Relaxed structures from a DFT study of the reaction H2O(g) → OH* + H* (dissociative adsorption; OH goes to the Ga atom and H to the N atom) at two bonded surface atoms (bare Ga and bare N) on clean GaN(10-10)

They can include metastable forms and reference structures, such as a clean host or a free molecule. Learned potentials proposed many of the starting structures, and made any amorphous part.

A slab (Ga48H18N48O), relaxed in r2SCAN+rVV10 with the first 48 atoms held:
115
Lattice="12.7076 0 0 0 10.3482 0 0 0 25" pbc="T T F"
H 0 4.658 6
H 3.177 4.658 6
H 6.354 4.658 6
H 9.531 4.658 6
H 0 9.832 6
H 3.177 9.832 6
H 6.354 9.832 6
H 9.531 9.832 6
H 0 2.281 6.529
H 3.177 2.281 6.529
H 6.354 2.281 6.529
H 9.531 2.281 6.529
H 0 7.455 6.529
H 3.177 7.455 6.529
H 6.354 7.455 6.529
H 9.531 7.455 6.529
Ga 0 0 7.483
Ga 3.177 0 7.483
Ga 6.354 0 7.483
Ga 9.531 0 7.483
N 0 1.949 7.483
N 3.177 1.949 7.483
N 6.354 1.949 7.483
N 9.531 1.949 7.483
Ga 0 5.174 7.483
Ga 3.177 5.174 7.483
Ga 6.354 5.174 7.483
Ga 9.531 5.174 7.483
N 0 7.123 7.483
N 3.177 7.123 7.483
N 6.354 7.123 7.483
N 9.531 7.123 7.483
Ga 1.589 2.587 8.4
Ga 4.765 2.587 8.4
Ga 7.942 2.587 8.4
Ga 11.119 2.587 8.4
N 1.589 4.536 8.4
N 4.765 4.536 8.4
N 7.942 4.536 8.4
N 11.119 4.536 8.4
Ga 1.589 7.761 8.4
Ga 4.765 7.761 8.4
Ga 7.942 7.761 8.4
Ga 11.119 7.761 8.4
N 1.589 9.71 8.4
N 4.765 9.71 8.4
N 7.942 9.71 8.4
N 11.119 9.71 8.4
N 1.594 1.93 10.22
N 4.765 1.923 10.211
N 7.937 1.93 10.22
N 11.119 1.926 10.224
Ga 1.588 5.128 10.245
Ga 4.765 5.139 10.233
Ga 7.943 5.128 10.245
Ga 11.119 5.13 10.249
N 1.589 7.094 10.221
N 4.765 7.099 10.221
N 7.941 7.094 10.222
N 11.119 7.096 10.222
Ga 1.588 10.314 10.244
Ga 4.765 10.311 10.242
Ga 7.943 10.314 10.244
Ga 11.119 10.309 10.246
Ga 0.005 2.583 11.112
Ga 3.194 2.571 11.131
Ga 6.337 2.571 11.131
Ga 9.526 2.583 11.113
Ga 0 7.761 11.108
Ga 3.175 7.768 11.1
Ga 6.356 7.768 11.101
Ga 9.531 7.761 11.108
N 0.003 4.521 11.168
N 3.191 4.519 11.163
N 6.34 4.519 11.163
N 9.528 4.521 11.168
N 0.001 9.697 11.163
N 3.177 9.697 11.159
N 6.354 9.697 11.159
N 9.53 9.697 11.163
N 0.003 1.907 13.006
N 3.188 1.923 12.977
N 6.343 1.923 12.977
N 9.528 1.907 13.006
Ga 3.142 5.126 13.031
Ga 6.389 5.126 13.031
N 0.002 7.075 12.999
N 3.182 7.072 12.997
N 6.349 7.072 12.997
N 9.529 7.075 12.999
Ga 0.001 5.127 13.095
Ga 9.53 5.127 13.094
Ga 0 10.308 13.089
Ga 3.169 10.33 13.077
Ga 6.361 10.33 13.078
Ga 9.531 10.308 13.089
Ga 1.607 2.711 13.645
Ga 7.923 2.711 13.645
Ga 11.119 2.721 13.642
Ga 1.59 7.9 13.633
Ga 4.765 7.924 13.608
Ga 7.941 7.901 13.633
Ga 11.119 7.896 13.637
Ga 4.765 2.534 13.949
N 1.597 4.511 13.896
N 4.765 4.487 13.874
N 7.934 4.511 13.896
N 11.119 4.513 13.896
N 1.592 9.689 13.885
N 4.765 9.706 13.881
N 7.939 9.689 13.885
N 11.119 9.686 13.888
H 4.765 4.762 14.857
O 4.764 2.09 15.692
H 4.766 1.13 15.782

A slab (Ga48H18N48O), relaxed in r2SCAN+rVV10 with the first 48 atoms held:
115
Lattice="12.7076 0 0 0 10.3482 0 0 0 25" pbc="T T F"
H 0 4.658 6
H 3.177 4.658 6
H 6.354 4.658 6
H 9.531 4.658 6
H 0 9.832 6
H 3.177 9.832 6
H 6.354 9.832 6
H 9.531 9.832 6
H 0 2.281 6.529
H 3.177 2.281 6.529
H 6.354 2.281 6.529
H 9.531 2.281 6.529
H 0 7.455 6.529
H 3.177 7.455 6.529
H 6.354 7.455 6.529
H 9.531 7.455 6.529
Ga 0 0 7.483
Ga 3.177 0 7.483
Ga 6.354 0 7.483
Ga 9.531 0 7.483
N 0 1.949 7.483
N 3.177 1.949 7.483
N 6.354 1.949 7.483
N 9.531 1.949 7.483
Ga 0 5.174 7.483
Ga 3.177 5.174 7.483
Ga 6.354 5.174 7.483
Ga 9.531 5.174 7.483
N 0 7.123 7.483
N 3.177 7.123 7.483
N 6.354 7.123 7.483
N 9.531 7.123 7.483
Ga 1.589 2.587 8.4
Ga 4.765 2.587 8.4
Ga 7.942 2.587 8.4
Ga 11.119 2.587 8.4
N 1.589 4.536 8.4
N 4.765 4.536 8.4
N 7.942 4.536 8.4
N 11.119 4.536 8.4
Ga 1.589 7.761 8.4
Ga 4.765 7.761 8.4
Ga 7.942 7.761 8.4
Ga 11.119 7.761 8.4
N 1.589 9.71 8.4
N 4.765 9.71 8.4
N 7.942 9.71 8.4
N 11.119 9.71 8.4
N 1.598 1.926 10.222
N 4.765 1.925 10.213
N 7.933 1.926 10.222
N 11.119 1.923 10.223
Ga 1.589 5.126 10.246
Ga 4.765 5.127 10.243
Ga 7.942 5.126 10.246
Ga 11.119 5.128 10.246
N 1.586 7.097 10.22
N 4.765 7.098 10.219
N 7.944 7.097 10.22
N 11.119 7.097 10.22
Ga 1.589 10.316 10.244
Ga 4.765 10.322 10.235
Ga 7.942 10.316 10.245
Ga 11.119 10.31 10.248
Ga 0.007 2.582 11.11
Ga 3.197 2.591 11.138
Ga 6.333 2.591 11.138
Ga 9.524 2.582 11.11
Ga 3.175 7.752 11.095
Ga 6.356 7.752 11.095
Ga 9.532 7.761 11.105
Ga 12.706 7.761 11.105
N 0 4.519 11.161
N 3.177 4.527 11.154
N 6.354 4.527 11.154
N 9.531 4.519 11.161
N 0.004 9.697 11.169
N 3.191 9.689 11.173
N 6.34 9.69 11.173
N 9.527 9.697 11.169
Ga 3.124 0.009 13.037
Ga 6.406 0.009 13.038
N 0.001 1.903 13.005
N 3.194 1.923 12.982
N 6.336 1.923 12.983
N 9.53 1.904 13.004
N 0 7.074 12.994
N 3.17 7.073 12.99
N 6.361 7.074 12.99
N 9.531 7.074 12.994
Ga 0.005 5.122 13.085
Ga 3.199 5.093 13.082
Ga 6.331 5.093 13.082
Ga 9.526 5.123 13.085
Ga 9.534 10.31 13.097
Ga 12.704 10.31 13.097
Ga 1.608 2.716 13.639
Ga 7.923 2.717 13.637
Ga 11.119 2.726 13.638
Ga 4.765 7.795 13.63
Ga 1.582 7.894 13.628
Ga 7.949 7.895 13.628
Ga 11.119 7.89 13.635
N 1.592 4.511 13.883
N 4.766 4.524 13.907
N 7.939 4.512 13.883
N 11.119 4.518 13.888
N 1.596 9.684 13.898
N 4.765 9.658 13.884
N 7.935 9.685 13.898
N 11.119 9.68 13.898
Ga 4.763 2.657 13.97
H 4.765 10.042 14.836
O 4.745 1.668 15.515
H 4.8 2.204 16.31
